Relaxed structures: amorphous Co63Y25Mo12

A learned potential made each cell by melting and quenching, and DFT then relaxed it at 0 K.

A cell of the glass, with its volume free (63 Co, 12 Mo and 25 Y atoms), relaxed in r2SCAN:
100
Lattice="11.7224 0 0 0 11.7224 0 0 0 11.7224" pbc="T T T"
Co 1.25 2.848 0.147
Co 8.814 3.221 0.094
Y 6.161 1.805 0.338
Co 6.176 4.724 0.341
Co 11.186 8.862 0.377
Co 5.068 9.132 0.492
Co 3.153 1.46 0.589
Co 9.147 1.007 0.875
Co 3.587 5.83 1.095
Co 9.692 10.512 1.194
Y 0.461 0.038 1.258
Co 1.713 4.612 1.525
Y 8.489 5.622 1.516
Co 4.656 11.169 1.512
Y 2.415 8.842 1.616
Co 9.317 8.337 1.84
Mo 4.673 3.945 2.139
Y 11.562 6.639 2.324
Y 5.66 7.27 2.383
Y 7.295 10.644 2.421
Y 10.939 3.19 2.467
Mo 2.449 2.593 2.618
Co 2.738 0.076 2.694
Co 4.844 1.437 2.755
Co 9.804 0.64 3.05
Y 7.717 2.683 3.14
Co 6.455 5.086 3.55
Co 0.815 1.07 3.76
Y 10.641 9.945 3.812
Co 9.325 5.122 4.001
Y 2.962 5.887 3.952
Co 1.298 8.334 4.222
Y 4.37 10.085 4.172
Co 1.692 10.559 4.438
Co 6.131 0.77 4.48
Co 5.022 3.553 4.605
Y 8.101 7.508 4.754
Co 10.415 1.542 5.083
Mo 8.387 0.26 5.289
Y 0.95 3.371 5.278
Co 6.787 9.885 5.3
Y 3.589 1.264 5.402
Co 5.266 5.744 5.544
Y 11.473 6.284 5.548
Mo 9.502 3.654 5.718
Co 7.345 4.813 5.731
Co 5.268 7.996 5.736
Co 7.031 2.486 5.773
Mo 0.569 0.32 6.011
Mo 2.721 8.376 6.041
Co 3.203 4.237 6.349
Co 8.846 9.87 6.409
Y 11.555 9.198 6.772
Co 2.366 10.763 6.949
Mo 6.419 0.066 6.979
Co 10.139 11.656 7.208
Co 11.051 2.209 7.314
Co 6.461 6.54 7.397
Mo 4.515 9.604 7.526
Co 10.926 4.411 7.587
Mo 8.55 1.934 7.716
Y 5.407 3.444 7.656
Mo 7.003 9.059 7.714
Co 8.109 4.401 7.943
Co 4.369 0.318 8.009
Co 1.562 4.737 8.022
Y 3.791 6.515 8.141
Co 0.781 6.888 8.123
Y 9.161 6.896 8.117
Y 2.079 1.937 8.204
Co 1.934 8.841 8.562
Co 0.496 11.002 8.694
Co 8.191 11.375 8.688
Co 9.602 9.631 8.751
Co 10.891 1.156 9.245
Co 6.235 1.441 9.223
Co 2.79 10.929 9.325
Co 9.772 3.443 9.528
Co 11.158 5.663 9.512
Co 5.759 8.041 9.487
Co 11.287 8.349 9.642
Co 0.404 3.452 9.724
Mo 6.463 5.756 9.758
Co 7.31 3.379 9.992
Co 3.975 1.135 10.129
Y 5.825 10.754 10.212
Co 8.61 1.286 10.3
Co 3.592 8.818 10.296
Co 1.295 0.8 10.54
Co 8.766 5.331 10.498
Mo 10.358 10.918 10.615
Co 1.156 9.798 10.737
Y 3.769 3.901 10.756
Y 1.586 6.602 10.872
Y 8.11 8.463 11.053
Co 10.855 2.056 11.313
Co 10.369 6.832 11.345
Co 4.719 6.95 11.269
Co 10.99 4.536 11.626
Co 3.113 10.94 11.62

A cell of the glass, with its volume free (63 Co, 12 Mo and 25 Y atoms), relaxed in r2SCAN:
100
Lattice="11.7626 0 0 0 11.7626 0 0 0 11.7626" pbc="T T T"
Mo 8.632 2.575 0.224
Y 3.067 2.851 0.408
Co 8.177 5.417 0.411
Y 2.966 9.641 0.383
Co 0.309 0.072 0.506
Y 8.216 8.67 0.556
Co 6.065 6.185 0.903
Mo 6.42 1.784 1.21
Co 0.857 4.734 1.209
Co 1.057 7.24 1.187
Co 5.42 8.502 1.297
Co 5.543 10.987 1.271
Co 2.458 0.384 1.424
Co 10.385 1.419 1.691
Co 0.671 2.43 1.791
Co 5.219 3.938 1.787
Co 10.2 4.059 1.799
Co 10.405 10.596 1.801
Mo 8.098 11.646 2
Y 3.533 6.156 2.22
Co 9.3 6.457 2.175
Co 10.945 8.157 2.169
Co 0.914 9.72 2.189
Co 4.303 1.366 2.461
Mo 7.515 4.485 2.574
Co 8.452 2.304 2.773
Co 0.441 0.146 2.851
Co 11.463 5.815 2.918
Mo 7.073 7.138 2.936
Co 8.931 9.274 3.137
Mo 6.564 9.634 3.264
Co 2.1 1.681 3.438
Co 1.544 4.245 3.375
Y 3.521 10.552 3.478
Co 3.748 3.444 3.572
Co 6.02 0.246 3.726
Co 9.93 0.169 3.731
Co 5.946 2.56 3.848
Co 11.114 9.812 4.002
Y 10.954 2.69 4.225
Co 5.481 4.929 4.171
Co 9.491 5.058 4.285
Y 1.353 7.868 4.311
Mo 9.815 7.433 4.484
Co 7.977 1.169 4.629
Co 3.986 1.26 4.988
Co 7.356 5.992 4.999
Co 3.18 5.244 5.179
Y 4.954 7.588 5.245
Mo 7.689 3.598 5.259
Co 7.594 8.317 5.267
Co 2.139 2.939 5.382
Co 5.827 10.474 5.474
Y 0.776 11.591 5.549
Y 8.757 10.609 5.782
Co 4.679 3.468 5.926
Y 0.28 5.331 5.957
Co 10.982 8.704 6.074
Co 9.272 1.535 6.556
Co 9.719 3.745 6.708
Co 5.978 5.245 6.819
Y 6.257 1.24 6.915
Y 3.504 10.367 6.997
Co 3.253 1.759 7.193
Co 2.661 4.208 7.294
Y 8.832 6.379 7.254
Y 0.252 2.414 7.56
Co 7.577 3.78 7.832
Co 9.539 8.985 7.84
Y 6.584 9.267 8.039
Y 3.552 6.621 8.324
Co 1.957 0.337 8.401
Y 0.294 7.643 8.388
Y 10.948 11.24 8.633
Co 8.123 11.666 8.621
Co 10.5 4.588 8.71
Co 1.05 4.723 8.939
Mo 9.071 2.095 9.03
Y 4.908 3.614 9.011
Co 2.297 2.648 9.369
Co 1.951 9.997 9.364
Co 4.036 9.06 9.553
Co 9.346 7.705 9.718
Y 6.706 6.495 9.94
Co 8.685 9.845 9.888
Co 6.934 2.097 10.021
Co 8.494 4.281 10.033
Y 4.44 0.229 10.11
Co 2.003 7.847 10.418
Co 1.674 0.61 10.595
Y 11.531 2.736 10.909
Mo 2.123 5.474 10.933
Co 5.804 9.438 10.923
Mo 7.211 11.671 11.089
Co 4.416 7.373 11.19
Y 10.763 5.96 11.299
Y 11.428 9.299 11.258
Mo 9.6 0.099 11.414
Co 4.431 5.129 11.369
Co 6.436 3.914 11.537

A cell of the glass, with its volume free (63 Co, 12 Mo and 25 Y atoms), relaxed in r2SCAN:
100
Lattice="11.7454 0 0 0 11.7454 0 0 0 11.7454" pbc="T T T"
Co 1.126 11.069 0.126
Co 10.887 9.848 0.218
Co 8.955 11.311 0.241
Co 6.711 5.456 0.411
Co 1.761 6.413 0.35
Y 4.363 8.017 0.444
Co 1.465 8.766 0.425
Mo 11.036 4.55 0.632
Co 6.838 10.428 0.673
Co 4.032 4.576 0.756
Mo 7.025 1.444 1.048
Co 11.019 0.342 1.085
Co 9.086 6.389 1.05
Co 1.715 3.981 1.211
Co 7.149 7.742 1.349
Mo 2.019 1.138 1.518
Co 4.444 1.902 1.465
Co 8.574 3.736 1.453
Co 2.895 10.364 1.513
Co 4.986 11.397 1.716
Co 6.064 3.678 1.839
Co 9.097 0.851 2.336
Mo 11.051 2.617 2.252
Co 2.865 5.87 2.341
Co 5.216 6.06 2.345
Y 0.014 7.242 2.355
Co 5.832 9.327 2.543
Y 8.953 9.622 2.623
Co 7.63 5.461 2.672
Co 10.007 4.883 3.006
Co 6.966 11.696 3.11
Co 0.741 4.508 3.252
Y 0.576 10.661 3.255
Co 5.753 1.907 3.5
Co 9.108 7.004 3.524
Co 1.188 1.924 3.576
Y 3.486 3.44 3.565
Y 3.417 8.436 3.705
Y 3.865 11.654 4.027
Co 10.615 0.915 4.138
Co 6.14 4.677 4.105
Mo 6.624 7.421 4.106
Y 8.286 2.589 4.194
Co 2.016 6.11 4.525
Co 6.389 10.069 4.659
Co 11.003 3.393 4.828
Co 4.405 6.077 4.775
Co 10.446 8.319 4.769
Co 11.451 5.819 4.884
Mo 8.748 11.301 5.082
Co 0.938 8.132 5.17
Co 6.326 0.661 5.445
Mo 1.503 0.917 5.659
Y 8.73 5.454 5.732
Mo 8.17 8.536 5.836
Co 2.02 10.123 5.811
Co 5.316 8.554 5.904
Co 3.975 1.494 6.058
Y 1.622 3.898 6.258
Y 5.432 3.743 6.434
Mo 10.894 1.493 6.482
Co 6.14 6.363 6.523
Y 11.21 10.329 6.53
Co 7.014 10.564 6.895
Y 3.203 7.207 7.103
Co 10.889 3.992 7.251
Co 8.739 0.3 7.351
Y 11.393 6.974 7.355
Y 4.272 10.7 7.482
Co 6.122 1.251 7.632
Co 8.483 7.069 7.864
Co 1.515 0.319 7.95
Mo 6.217 8.076 8.212
Y 8.682 2.817 8.263
Co 0.408 2.337 8.518
Co 7.094 5.193 8.475
Y 3.55 2.165 8.667
Co 9.698 5.418 8.844
Y 8.907 9.473 8.847
Co 6.157 3.046 9.053
Y 1.496 9.612 9.389
Co 4.24 8.503 9.525
Y 10.773 0.259 9.746
Co 10.755 3.556 9.906
Y 4.819 5.555 9.85
Y 7.168 0.348 9.952
Y 1.434 4.61 9.959
Co 2.422 7.216 10.036
Co 1.68 0.85 10.169
Mo 7.659 6.984 10.294
Co 6.332 9.179 10.469
Y 10.886 7.235 10.739
Co 7.243 3.399 11.019
Co 8.968 4.879 10.962
Y 4.09 11.445 11
Co 5.076 2.864 11.229
Co 2.838 2.589 11.411
Mo 9.482 2.176 11.645
Co 0.428 2.259 11.561
Co 8.55 8.991 11.585

A cell of the glass, with its volume free (63 Co, 12 Mo and 25 Y atoms), relaxed in r2SCAN:
100
Lattice="11.7355 0 0 0 11.7355 0 0 0 11.7355" pbc="T T T"
Co 6.08 5.265 0.047
Y 11.653 7.287 0.09
Co 0.969 10.737 0.212
Co 1.394 4.646 0.28
Y 10.353 0.731 0.57
Co 3.99 1.803 0.632
Co 10.413 4.656 0.552
Y 3.502 6.584 0.989
Mo 8.822 8.305 1.008
Co 3.032 11.523 1.035
Y 6.361 0.196 1.169
Co 10.789 9.787 1.4
Y 8.008 3.264 1.491
Co 4.42 9.81 1.542
Co 0.16 3.127 1.602
Co 5.017 3.633 1.631
Co 2.533 3.347 1.816
Co 9.524 6.143 2.085
Co 1.234 0.903 2.222
Co 6.733 8.933 2.23
Y 1.883 9.335 2.548
Y 6.656 6.041 2.762
Co 10.246 4.108 2.924
Y 0.743 5.497 3.105
Co 10.818 8.194 3.1
Co 4.759 8.192 3.198
Co 11.578 10.894 3.195
Y 8.741 10.58 3.293
Y 3.845 1.116 3.436
Co 8.542 7.87 3.47
Y 10.422 1.601 3.739
Co 6.022 3.064 3.708
Co 5.901 10.61 3.687
Co 7.45 1.345 3.958
Co 1.249 2.749 3.96
Co 2.869 7.237 4.11
Y 3.616 4.486 4.203
Co 8.374 3.884 4.478
Co 1.311 0.363 4.595
Mo 9.913 6.078 4.643
Co 6.695 8.616 4.665
Co 0.661 7.657 4.8
Co 0.688 9.877 5.241
Co 5.754 0.501 5.287
Co 10.826 3.955 5.331
Co 7.753 6.482 5.33
Co 4.823 6.867 5.305
Y 3.863 9.699 5.456
Mo 6.187 4.716 5.679
Co 10.815 11.42 5.715
Co 2.542 1.965 5.968
Y 9.925 8.651 6.018
Co 0.17 1.953 6.085
Co 9.411 2.218 6.149
Co 7.123 2.373 6.101
Co 4.761 2.613 6.057
Co 2.351 6.576 6.238
Mo 1.395 4.154 6.357
Co 11.645 6.159 6.535
Y 7.942 11.311 6.653
Co 4.17 0.394 6.951
Mo 8.397 4.445 7.051
Co 4.132 5.369 7.122
Co 1.045 8.424 7.15
Y 6.503 7.494 7.398
Y 1.647 11.37 7.511
Co 9.51 6.426 7.593
Mo 10.6 0.871 7.832
Co 5.985 1.294 7.95
Mo 10.798 3.905 7.896
Co 5.521 10.45 7.928
Co 6.126 3.845 7.968
Co 10.97 10.089 8.147
Co 8.296 1.906 8.404
Co 0.821 2.347 8.388
Y 3.477 2.908 8.494
Y 3.584 8.274 8.549
Co 11.295 7.69 8.719
Y 1.586 5.692 9.142
Mo 7.374 5.571 9.534
Y 8.792 8.573 9.481
Co 9.419 11.432 9.621
Mo 4.826 5.487 9.665
Mo 7.028 11.431 9.681
Co 10.215 5.858 9.779
Co 10.481 1.976 9.884
Mo 1.149 9.328 9.866
Co 0.213 11.69 9.861
Mo 8.862 3.769 10.076
Y 3.921 11.317 10.152
Co 11.537 4.006 10.448
Y 5.976 2.705 10.519
Co 10.691 9.856 10.838
Co 8.214 1.423 10.892
Y 1.572 1.931 11.156
Y 5.983 8.428 11.224
Co 3.634 4.215 11.44
Co 2.958 9.096 11.536
Co 8.309 10.377 11.591
Co 8.527 6.106 11.671
